Relaxed crystal structures

HfTiO4 (I41md), relaxed in r2SCAN:
{"group": "I4_1md", "cell": {"a": 6.678, "c": 6.177}, "sites": [["Hf", "4a", 0, 0, 0], ["Ti", "4a", 0, 0, 0.5005], ["O", "8b", 0, 0.3077, 0.9855], ["O", "8b", 0, 0.3034, 0.5121]]}

Hf2WO6F2 (Cmm2), relaxed in r2SCAN:
{"group": "Cmm2", "cell": {"a": 6.722, "b": 10.29, "c": 4.122}, "sites": [["W", "2a", 0, 0, 0.065], ["Hf", "4e", 0, 0.3142, -0.0347], ["O", "2a", 0, 0, 0.4852], ["O", "2b", 0, 0.5, -0.0532], ["O", "8f", 0.186, 0.1372, 0.984], ["F", "4e", 0, 0.2995, 0.4678]]}

HfO2 (Pnma), relaxed in r2SCAN:
{"group": "Pbnm", "cell": {"a": 5.129, "b": 10.171, "c": 3.233}, "sites": [["Hf", "4c", 0.9974, 0.8609, 0.25], ["O", "4c", 0.7937, 0.2213, 0.25], ["O", "4c", 0.1798, 0.0459, 0.25]]}

GaHf2TaO8 (Imm2), relaxed in r2SCAN:
{"group": "Imm2", "cell": {"a": 6.664, "b": 6.762, "c": 6.247}, "sites": [["Hf", "2a", 0, 0, 0], ["Hf", "2b", 0, 0.5, 0.2535], ["Ga", "2a", 0, 0, 0.5078], ["Ta", "2b", 0, 0.5, 0.7501], ["O", "4d", 0, 0.3068, 0.994], ["O", "4d", 0, 0.3054, 0.5163], ["O", "4c", 0.1939, 0, 0.7448], ["O", "4c", 0.1987, 0, 0.2652]]}

Hf2TiSnO8 (P2), relaxed in r2SCAN:
{"group": "P2", "cell": {"a": 4.8, "b": 5.663, "c": 5.129, "beta": 91.74}, "sites": [["Ti", "1a", 0, 0.178, 0], ["Sn", "1b", 0, 0.8304, 0.5], ["Hf", "1c", 0.5, 0.6836, 0], ["Hf", "1d", 0.5, 0.3129, 0.5], ["O", "2e", 0.2214, 0.1053, 0.6927], ["O", "2e", 0.2267, 0.8951, 0.177], ["O", "2e", 0.2629, 0.3806, 0.16], ["O", "2e", 0.2754, 0.6005, 0.664]]}

HfTiO4 (P-1), relaxed in r2SCAN:
{"group": "P-1", "cell": {"a": 4.88, "b": 5.021, "c": 5.354, "alpha": 94.65, "beta": 92.22, "gamma": 94.22}, "sites": [["Hf", "2i", 0.0248, 0.2801, 0.2184], ["Ti", "2i", 0.473, 0.2427, 0.6911], ["O", "2i", 0.2181, 0.0831, 0.8826], ["O", "2i", 0.2473, 0.5915, 0.078], ["O", "2i", 0.2557, 0.524, 0.5629], ["O", "2i", 0.291, 0.0434, 0.3849]]}
